Relaxed surfaces of Nb2O2F3 (C2/c)

Miller indices refer to the conventional cell with roughly a = 13.0 Å, b = 5.2 Å, c = 5.7 Å, beta = 110.2°. A slab's termination, or an adsorbate's site, needn't be the most stable one. Unless it was free, the lattice is the bulk crystal's, which may come from another functional.

A (100) slab with CO added as an adsorbate (1 C, 24 F, 16 Nb and 17 O atoms), relaxed in r2SCAN with the first 42 atoms held:
58
Lattice="5.7209 0 0 0 10.3769 0 0 0 26.9564" pbc="T T F"
F 4.254 5.641 6.281
F 1.394 9.924 6.281
F 2.384 2.511 7.316
F 5.244 2.678 7.316
F 2.219 7.495 7.357
F 5.08 8.071 7.357
Nb 3.954 6.444 8.003
Nb 1.093 9.121 8.003
Nb 3.954 1.303 8.167
Nb 1.093 3.885 8.167
O 5.588 0.19 8.629
O 2.727 4.998 8.629
O 5.618 5.354 8.56
O 2.758 10.211 8.56
O 3.603 2.415 9.802
O 0.742 2.773 9.802
O 3.601 7.591 9.754
O 0.741 7.975 9.754
Nb 5.271 6.532 10.242
Nb 2.411 9.033 10.242
Nb 5.266 1.29 10.329
Nb 2.405 3.899 10.329
F 1.257 0.245 10.973
F 4.118 4.943 10.973
F 1.223 5.442 11
F 4.083 10.123 11
F 4.865 7.224 12.201
F 2.004 8.341 12.201
F 4.933 2.036 12.254
F 2.072 3.152 12.254
F 2.856 0.253 13.454
F 5.716 4.935 13.454
F 2.821 5.434 13.482
F 5.681 10.132 13.482
Nb 4.532 6.478 14.126
Nb 1.672 9.087 14.126
Nb 4.527 1.344 14.213
Nb 1.667 3.845 14.213
O 0.475 2.403 14.702
O 3.336 2.785 14.702
O 0.474 7.605 14.652
O 3.334 7.96 14.652
O 4.181 5.383 15.785
O 1.347 10.192 15.825
O 4.176 0.18 15.893
O 1.332 5.015 15.874
Nb 2.985 9.08 16.285
Nb 0.126 1.254 16.448
Nb 2.988 3.939 16.437
Nb 0.132 6.469 16.363
F 1.853 2.318 17.094
F 4.719 2.889 17.097
F 4.569 7.931 17.103
F 1.712 7.706 17.153
F 5.543 0.467 18.179
F 2.663 4.731 18.173
C 5.584 5.503 18.417
O 5.502 5.095 19.462

A (100) slab with CO added as an adsorbate (1 C, 24 F, 16 Nb and 17 O atoms), relaxed in r2SCAN with the first 42 atoms held:
58
Lattice="5.7209 0 0 0 10.3769 0 0 0 26.9564" pbc="T T F"
F 4.254 5.641 6.281
F 1.394 9.924 6.281
F 2.384 2.511 7.316
F 5.244 2.678 7.316
F 2.219 7.495 7.357
F 5.08 8.071 7.357
Nb 3.954 6.444 8.003
Nb 1.093 9.121 8.003
Nb 3.954 1.303 8.167
Nb 1.093 3.885 8.167
O 5.588 0.19 8.629
O 2.727 4.998 8.629
O 5.618 5.354 8.56
O 2.758 10.211 8.56
O 3.603 2.415 9.802
O 0.742 2.773 9.802
O 3.601 7.591 9.754
O 0.741 7.975 9.754
Nb 5.271 6.532 10.242
Nb 2.411 9.033 10.242
Nb 5.266 1.29 10.329
Nb 2.405 3.899 10.329
F 1.257 0.245 10.973
F 4.118 4.943 10.973
F 1.223 5.442 11
F 4.083 10.123 11
F 4.865 7.224 12.201
F 2.004 8.341 12.201
F 4.933 2.036 12.254
F 2.072 3.152 12.254
F 2.856 0.253 13.454
F 5.716 4.935 13.454
F 2.821 5.434 13.482
F 5.681 10.132 13.482
Nb 4.532 6.478 14.126
Nb 1.672 9.087 14.126
Nb 4.527 1.344 14.213
Nb 1.667 3.845 14.213
O 0.475 2.403 14.702
O 3.336 2.785 14.702
O 0.474 7.605 14.652
O 3.334 7.96 14.652
O 4.202 5.38 15.819
O 1.347 10.185 15.828
O 4.176 0.172 15.895
O 1.332 5.029 15.881
Nb 0.13 6.489 16.312
Nb 2.984 9.075 16.285
Nb 0.127 1.251 16.447
Nb 2.99 3.934 16.44
F 1.854 2.307 17.098
F 4.719 2.881 17.1
F 4.563 7.9 17.122
F 1.699 7.703 17.152
F 5.541 0.466 18.18
F 2.681 4.697 18.194
O 5.575 5.525 18.445
C 5.542 5.037 19.468

A (100) slab (24 F, 16 Nb and 16 O atoms), relaxed in HSE06+D4 with the first 42 atoms held:
56
Lattice="5.7209 0 0 0 10.3769 0 0 0 26.9564" pbc="T T F"
F 4.254 5.641 6.281
F 1.394 9.924 6.281
F 2.384 2.511 7.316
F 5.244 2.678 7.316
F 2.219 7.495 7.357
F 5.08 8.071 7.357
Nb 3.954 6.444 8.003
Nb 1.093 9.121 8.003
Nb 3.954 1.303 8.167
Nb 1.093 3.885 8.167
O 5.588 0.19 8.629
O 2.727 4.998 8.629
O 5.618 5.354 8.56
O 2.758 10.211 8.56
O 3.603 2.415 9.802
O 0.742 2.773 9.802
O 3.601 7.591 9.754
O 0.741 7.975 9.754
Nb 5.271 6.532 10.242
Nb 2.411 9.033 10.242
Nb 5.266 1.29 10.329
Nb 2.405 3.899 10.329
F 1.257 0.245 10.973
F 4.118 4.943 10.973
F 1.223 5.442 11
F 4.083 10.123 11
F 4.865 7.224 12.201
F 2.004 8.341 12.201
F 4.933 2.036 12.254
F 2.072 3.152 12.254
F 2.856 0.253 13.454
F 5.716 4.935 13.454
F 2.821 5.434 13.482
F 5.681 10.132 13.482
Nb 4.532 6.478 14.126
Nb 1.672 9.087 14.126
Nb 4.527 1.344 14.213
Nb 1.667 3.845 14.213
O 0.475 2.403 14.702
O 3.336 2.785 14.702
O 0.474 7.605 14.652
O 3.334 7.96 14.652
O 4.218 5.384 15.802
O 1.357 10.181 15.802
O 4.175 0.157 15.868
O 1.315 5.031 15.868
Nb 0.12 6.489 16.258
Nb 2.981 9.076 16.258
Nb 0.117 1.256 16.414
Nb 2.977 3.932 16.414
F 1.832 2.321 17.059
F 4.693 2.867 17.059
F 1.681 7.711 17.1
F 4.542 7.854 17.1
F 5.551 0.453 18.131
F 2.691 4.735 18.131

A (100) slab with CO added as an adsorbate (1 C, 24 F, 16 Nb and 17 O atoms), relaxed in HSE06+D4 with the first 42 atoms held:
58
Lattice="5.7209 0 0 0 10.3769 0 0 0 26.9564" pbc="T T F"
F 4.254 5.641 6.281
F 1.394 9.924 6.281
F 2.384 2.511 7.316
F 5.244 2.678 7.316
F 2.219 7.495 7.357
F 5.08 8.071 7.357
Nb 3.954 6.444 8.003
Nb 1.093 9.121 8.003
Nb 3.954 1.303 8.167
Nb 1.093 3.885 8.167
O 5.588 0.19 8.629
O 2.727 4.998 8.629
O 5.618 5.354 8.56
O 2.758 10.211 8.56
O 3.603 2.415 9.802
O 0.742 2.773 9.802
O 3.601 7.591 9.754
O 0.741 7.975 9.754
Nb 5.271 6.532 10.242
Nb 2.411 9.033 10.242
Nb 5.266 1.29 10.329
Nb 2.405 3.899 10.329
F 1.257 0.245 10.973
F 4.118 4.943 10.973
F 1.223 5.442 11
F 4.083 10.123 11
F 4.865 7.224 12.201
F 2.004 8.341 12.201
F 4.933 2.036 12.254
F 2.072 3.152 12.254
F 2.856 0.253 13.454
F 5.716 4.935 13.454
F 2.821 5.434 13.482
F 5.681 10.132 13.482
Nb 4.532 6.478 14.126
Nb 1.672 9.087 14.126
Nb 4.527 1.344 14.213
Nb 1.667 3.845 14.213
O 0.475 2.403 14.702
O 3.336 2.785 14.702
O 0.474 7.605 14.652
O 3.334 7.96 14.652
O 4.192 5.384 15.776
O 1.353 10.19 15.804
O 4.171 0.172 15.87
O 1.328 5.029 15.853
Nb 0.123 6.473 16.312
Nb 2.978 9.082 16.257
Nb 0.116 1.255 16.413
Nb 2.978 3.936 16.401
F 1.82 2.338 17.068
F 4.692 2.874 17.062
F 1.693 7.718 17.112
F 4.552 7.907 17.077
F 5.549 0.47 18.146
F 2.694 4.744 18.138
C 5.615 5.475 18.42
O 5.567 5.052 19.451

A (100) slab with C added as an adsorbate (1 C, 24 F, 16 Nb and 16 O atoms, net moment 1.8 μB), relaxed in RPBE with the first 42 atoms held:
57
Lattice="5.8152 0 0 0 10.5497 0 0 0 27.2585" pbc="T T F"
F 4.337 5.787 6.297
F 1.429 10.038 6.297
F 2.466 2.567 7.364
F 5.373 2.708 7.364
F 2.312 7.637 7.407
F 5.219 8.187 7.407
Nb 4.056 6.539 8.058
Nb 1.149 9.285 8.058
Nb 4.07 1.331 8.251
Nb 1.162 3.944 8.251
O 5.743 5.445 8.619
O 2.835 10.38 8.619
O 5.719 0.195 8.688
O 2.811 5.08 8.688
O 3.755 7.724 9.84
O 0.847 8.1 9.84
O 3.737 2.456 9.896
O 0.83 2.819 9.896
Nb 5.442 6.648 10.315
Nb 2.535 9.177 10.315
Nb 5.426 1.311 10.416
Nb 2.519 3.964 10.416
F 1.346 0.232 11.039
F 4.253 5.043 11.039
F 1.315 5.536 11.078
F 4.223 10.288 11.078
F 5.095 7.285 12.348
F 2.188 8.539 12.348
F 5.135 2.01 12.408
F 2.227 3.264 12.408
F 3.101 0.261 13.678
F 0.193 5.014 13.678
F 3.07 5.506 13.717
F 0.163 10.319 13.717
Nb 4.805 6.585 14.341
Nb 1.897 9.239 14.341
Nb 4.789 1.373 14.441
Nb 1.881 3.902 14.441
O 0.661 2.45 14.917
O 3.568 2.825 14.917
O 0.678 7.731 14.861
O 3.586 8.093 14.861
O 2.135 0.265 15.816
O 4.598 0.183 16.101
O 1.57 5.066 16.134
O 4.519 5.484 16.064
Nb 0.388 6.615 16.501
Nb 3.31 9.206 16.547
C 1.371 9.841 16.539
Nb 0.408 1.197 16.749
Nb 3.292 4.015 16.722
F 5.001 2.971 17.313
F 2.181 7.508 17.326
F 2.11 2.431 17.424
F 4.931 7.947 17.461
F 3.047 4.799 18.461
F 5.722 0.856 18.566

A (100) slab with C added as an adsorbate (1 C, 24 F, 16 Nb and 16 O atoms, net moment 1.8 μB), relaxed in RPBE with the first 42 atoms held:
57
Lattice="5.8152 0 0 0 10.5497 0 0 0 27.2585" pbc="T T F"
F 4.337 5.787 6.297
F 1.429 10.038 6.297
F 2.466 2.567 7.364
F 5.373 2.708 7.364
F 2.312 7.637 7.407
F 5.219 8.187 7.407
Nb 4.056 6.539 8.058
Nb 1.149 9.285 8.058
Nb 4.07 1.331 8.251
Nb 1.162 3.944 8.251
O 5.743 5.445 8.619
O 2.835 10.38 8.619
O 5.719 0.195 8.688
O 2.811 5.08 8.688
O 3.755 7.724 9.84
O 0.847 8.1 9.84
O 3.737 2.456 9.896
O 0.83 2.819 9.896
Nb 5.442 6.648 10.315
Nb 2.535 9.177 10.315
Nb 5.426 1.311 10.416
Nb 2.519 3.964 10.416
F 1.346 0.232 11.039
F 4.253 5.043 11.039
F 1.315 5.536 11.078
F 4.223 10.288 11.078
F 5.095 7.285 12.348
F 2.188 8.539 12.348
F 5.135 2.01 12.408
F 2.227 3.264 12.408
F 3.101 0.261 13.678
F 0.193 5.014 13.678
F 3.07 5.506 13.717
F 0.163 10.319 13.717
Nb 4.805 6.585 14.341
Nb 1.897 9.239 14.341
Nb 4.789 1.373 14.441
Nb 1.881 3.902 14.441
O 0.661 2.45 14.917
O 3.568 2.825 14.917
O 0.678 7.731 14.861
O 3.586 8.093 14.861
C 4.872 5.139 16.021
O 4.492 0.196 16.135
O 1.723 5.098 16.118
O 1.621 10.335 16.056
O 4.157 6.273 16.448
Nb 3.288 9.208 16.501
Nb 0.351 6.682 16.562
Nb 0.381 1.24 16.72
Nb 3.286 3.973 16.752
F 2.181 2.244 17.329
F 5.13 8.325 17.385
F 5 2.726 17.481
F 2.082 7.878 17.486
F 0.21 0.401 18.447
F 2.964 4.603 18.543

A (100) slab with C added as an adsorbate (1 C, 24 F, 16 Nb and 16 O atoms, net moment 2 μB), relaxed in RPBE with the first 42 atoms held:
57
Lattice="5.8152 0 0 0 10.5497 0 0 0 27.2585" pbc="T T F"
F 4.337 5.787 6.297
F 1.429 10.038 6.297
F 2.466 2.567 7.364
F 5.373 2.708 7.364
F 2.312 7.637 7.407
F 5.219 8.187 7.407
Nb 4.056 6.539 8.058
Nb 1.149 9.285 8.058
Nb 4.07 1.331 8.251
Nb 1.162 3.944 8.251
O 5.743 5.445 8.619
O 2.835 10.38 8.619
O 5.719 0.195 8.688
O 2.811 5.08 8.688
O 3.755 7.724 9.84
O 0.847 8.1 9.84
O 3.737 2.456 9.896
O 0.83 2.819 9.896
Nb 5.442 6.648 10.315
Nb 2.535 9.177 10.315
Nb 5.426 1.311 10.416
Nb 2.519 3.964 10.416
F 1.346 0.232 11.039
F 4.253 5.043 11.039
F 1.315 5.536 11.078
F 4.223 10.288 11.078
F 5.095 7.285 12.348
F 2.188 8.539 12.348
F 5.135 2.01 12.408
F 2.227 3.264 12.408
F 3.101 0.261 13.678
F 0.193 5.014 13.678
F 3.07 5.506 13.717
F 0.163 10.319 13.717
Nb 4.805 6.585 14.341
Nb 1.897 9.239 14.341
Nb 4.789 1.373 14.441
Nb 1.881 3.902 14.441
O 0.661 2.45 14.917
O 3.568 2.825 14.917
O 0.678 7.731 14.861
O 3.586 8.093 14.861
O 4.6 5.335 15.945
O 1.537 10.42 15.923
O 1.736 5.073 16.053
O 4.535 0.241 16.166
Nb 3.462 9.139 16.575
Nb 0.466 1.239 16.729
Nb 3.385 4.052 16.701
Nb 0.468 6.704 16.975
C 4.783 7.837 17.14
F 2.169 2.361 17.318
F 5.074 2.841 17.352
F 1.948 8.052 17.568
F 0.235 0.488 18.477
F 3.103 4.652 18.477
F 0.357 5.736 18.58

A (100) slab (24 F, 16 Nb and 16 O atoms), relaxed in RPBE with the first 42 atoms held:
56
Lattice="5.8152 0 0 0 10.5497 0 0 0 27.2585" pbc="T T F"
F 4.337 5.787 6.297
F 1.429 10.038 6.297
F 2.466 2.567 7.364
F 5.373 2.708 7.364
F 2.312 7.637 7.407
F 5.219 8.187 7.407
Nb 4.056 6.539 8.058
Nb 1.149 9.285 8.058
Nb 4.07 1.331 8.251
Nb 1.162 3.944 8.251
O 5.743 5.445 8.619
O 2.835 10.38 8.619
O 5.719 0.195 8.688
O 2.811 5.08 8.688
O 3.755 7.724 9.84
O 0.847 8.1 9.84
O 3.737 2.456 9.896
O 0.83 2.819 9.896
Nb 5.442 6.648 10.315
Nb 2.535 9.177 10.315
Nb 5.426 1.311 10.416
Nb 2.519 3.964 10.416
F 1.346 0.232 11.039
F 4.253 5.043 11.039
F 1.315 5.536 11.078
F 4.223 10.288 11.078
F 5.095 7.285 12.348
F 2.188 8.539 12.348
F 5.135 2.01 12.408
F 2.227 3.264 12.408
F 3.101 0.261 13.678
F 0.193 5.014 13.678
F 3.07 5.506 13.717
F 0.163 10.319 13.717
Nb 4.805 6.585 14.341
Nb 1.897 9.239 14.341
Nb 4.789 1.373 14.441
Nb 1.881 3.902 14.441
O 0.661 2.45 14.917
O 3.568 2.825 14.917
O 0.678 7.731 14.861
O 3.586 8.093 14.861
O 4.489 0.169 16.139
O 1.582 5.106 16.138
O 4.514 5.468 16.067
O 1.606 10.356 16.068
Nb 0.346 6.606 16.506
Nb 3.254 9.219 16.506
Nb 0.36 1.265 16.698
Nb 3.267 4.01 16.698
F 2.102 2.365 17.351
F 5.01 2.909 17.352
F 1.95 7.844 17.393
F 4.857 7.982 17.393
F 0.083 0.507 18.459
F 2.99 4.766 18.459

A (100) slab (24 F, 16 Nb and 16 O atoms), relaxed in r2SCAN+rVV10:
56
Lattice="5.7023 0 0 0 10.3229 0 0 0 26.8939" pbc="T T F"
F 4.213 5.592 7.518
F 1.362 9.892 7.518
F 2.357 2.499 8.54
F 5.209 2.663 8.54
F 2.178 7.444 8.584
F 5.029 8.041 8.584
Nb 3.918 6.411 9.234
Nb 1.067 9.074 9.234
Nb 3.921 1.297 9.397
Nb 1.07 3.864 9.397
O 5.579 5.33 9.792
O 2.728 10.155 9.792
O 5.551 0.189 9.868
O 2.7 4.973 9.868
O 3.56 2.399 11.034
O 0.708 2.762 11.034
O 3.557 7.547 10.984
O 0.706 7.937 10.984
Nb 5.223 6.497 11.477
Nb 2.372 8.987 11.477
Nb 5.219 1.283 11.566
Nb 2.368 3.879 11.566
F 1.235 0.254 12.218
F 4.086 4.907 12.218
F 1.195 5.422 12.245
F 4.047 10.062 12.245
F 4.808 7.218 13.418
F 1.957 8.266 13.418
F 4.879 2.055 13.474
F 2.028 3.107 13.474
F 2.786 0.263 14.65
F 5.637 4.898 14.65
F 2.748 5.417 14.675
F 5.599 10.068 14.675
Nb 4.467 6.445 15.327
Nb 1.616 9.04 15.327
Nb 4.463 1.336 15.415
Nb 1.612 3.825 15.415
O 0.429 2.383 15.907
O 3.28 2.778 15.907
O 0.426 7.558 15.857
O 3.278 7.927 15.857
O 4.133 5.352 17.025
O 1.282 10.132 17.025
O 4.104 0.171 17.101
O 1.252 4.99 17.101
Nb 0.062 6.458 17.495
Nb 2.914 9.026 17.495
Nb 0.064 1.249 17.659
Nb 2.916 3.912 17.659
F 1.809 2.279 18.307
F 4.66 2.882 18.307
F 1.631 7.654 18.35
F 4.483 7.83 18.35
F 5.469 0.429 19.374
F 2.618 4.733 19.374

A (100) slab (12 F, 8 Nb and 8 O atoms), relaxed in r2SCAN+rVV10 with the first 10 atoms held:
28
Lattice="5.1614 0 0 0 5.7023 0 0 0 25.6659" pbc="T T F"
F 2.85 1.788 10.991
F 2.312 4.639 10.991
F 0.529 2.558 12.219
F 4.633 5.409 12.219
F 2.312 0.477 13.447
F 2.85 3.328 13.447
Nb 1.266 2.188 14.147
Nb 3.896 5.039 14.147
O 4.944 1.021 14.65
O 0.217 3.872 14.65
F 0.14 0.055 7.246
F 5.021 2.907 7.246
Nb 1.277 1.688 8.158
Nb 3.884 4.539 8.158
O 2.779 0.471 8.533
O 2.382 3.322 8.533
O 0.196 1.273 9.774
O 4.966 4.124 9.774
Nb 3.876 0.087 10.296
Nb 1.285 2.938 10.296
O 2.415 1.868 15.793
O 2.746 4.719 15.793
Nb 3.82 0.686 16.441
Nb 1.342 3.537 16.441
F 4.839 2.422 16.995
F 0.322 5.273 16.995
F 3.212 0.274 18.165
F 1.949 3.126 18.165

A (100) slab (48 F, 32 Nb and 32 O atoms), relaxed in r2SCAN+rVV10 with the first 60 atoms held:
112
Lattice="5.7023 0 0 0 10.3229 0 0 0 39.0077" pbc="T T F"
F 4.843 2.052 13.447
F 1.992 3.109 13.447
F 4.843 7.213 13.447
F 1.992 8.271 13.447
F 2.762 0.269 14.675
F 5.613 4.893 14.675
F 2.762 5.43 14.675
F 5.613 10.054 14.675
Nb 4.472 1.315 15.375
Nb 1.621 3.846 15.375
Nb 4.472 6.476 15.375
Nb 1.621 9.008 15.375
O 0.455 2.363 15.878
O 3.306 2.798 15.878
O 0.455 7.525 15.878
O 3.306 7.959 15.878
O 4.095 0.217 17.073
O 1.244 4.944 17.073
O 4.095 5.379 17.073
O 1.244 10.106 17.073
Nb 0.078 1.266 17.575
Nb 2.929 3.896 17.575
Nb 0.078 6.427 17.575
Nb 2.929 9.057 17.575
F 1.788 2.312 18.276
F 4.639 2.85 18.276
F 1.788 7.473 18.276
F 4.639 8.011 18.276
F 5.409 0.529 19.504
F 2.558 4.633 19.504
F 5.409 5.69 19.504
F 2.558 9.794 19.504
F 3.328 2.312 20.732
F 0.477 2.85 20.732
F 3.328 7.473 20.732
F 0.477 8.011 20.732
Nb 5.039 1.266 21.432
Nb 2.188 3.896 21.432
Nb 5.039 6.427 21.432
Nb 2.188 9.057 21.432
O 1.021 0.217 21.935
O 3.872 4.944 21.935
O 1.021 5.379 21.935
O 3.872 10.106 21.935
O 4.662 2.363 23.13
O 1.811 2.798 23.13
O 4.662 7.525 23.13
O 1.811 7.959 23.13
Nb 0.644 1.315 23.632
Nb 3.495 3.846 23.632
Nb 0.644 6.476 23.632
Nb 3.495 9.008 23.632
F 2.354 0.269 24.333
F 5.206 4.893 24.333
F 2.354 5.43 24.333
F 5.206 10.054 24.333
F 0.273 2.052 25.561
F 3.125 3.109 25.561
F 0.273 7.213 25.561
F 3.125 8.271 25.561
F 4.233 5.602 7.532
F 1.382 9.883 7.532
F 2.356 2.494 8.531
F 5.207 2.668 8.531
F 2.184 7.44 8.6
F 5.035 8.044 8.6
Nb 3.93 6.416 9.25
Nb 1.079 9.068 9.25
Nb 3.92 1.29 9.381
Nb 1.069 3.871 9.381
O 5.587 5.336 9.807
O 2.736 10.148 9.807
O 5.555 0.187 9.858
O 2.704 4.974 9.858
O 3.559 2.396 11.017
O 0.707 2.765 11.017
O 3.563 7.548 11.004
O 0.712 7.936 11.004
Nb 5.22 1.286 11.546
Nb 2.369 3.876 11.546
Nb 5.229 6.496 11.5
Nb 2.378 8.989 11.5
F 1.233 0.262 12.216
F 4.084 4.899 12.216
F 1.201 5.412 12.251
F 4.052 10.072 12.251
F 3.915 0.251 26.758
F 1.064 4.91 26.758
F 3.883 5.424 26.793
F 1.032 10.06 26.793
Nb 5.59 1.334 27.508
Nb 2.739 3.827 27.508
Nb 5.599 6.447 27.462
Nb 2.748 9.037 27.462
O 1.555 2.385 28.003
O 4.406 2.776 28.003
O 1.559 7.557 27.991
O 4.41 7.927 27.991
O 5.263 5.349 29.15
O 2.412 10.135 29.15
O 5.231 0.176 29.202
O 2.38 4.986 29.202
Nb 1.197 6.451 29.626
Nb 4.048 9.033 29.626
Nb 1.187 1.255 29.758
Nb 4.038 3.906 29.758
F 2.933 2.278 30.408
F 0.082 2.884 30.408
F 2.761 7.655 30.476
F 5.612 7.829 30.476
F 0.883 0.441 31.477
F 3.735 4.721 31.477
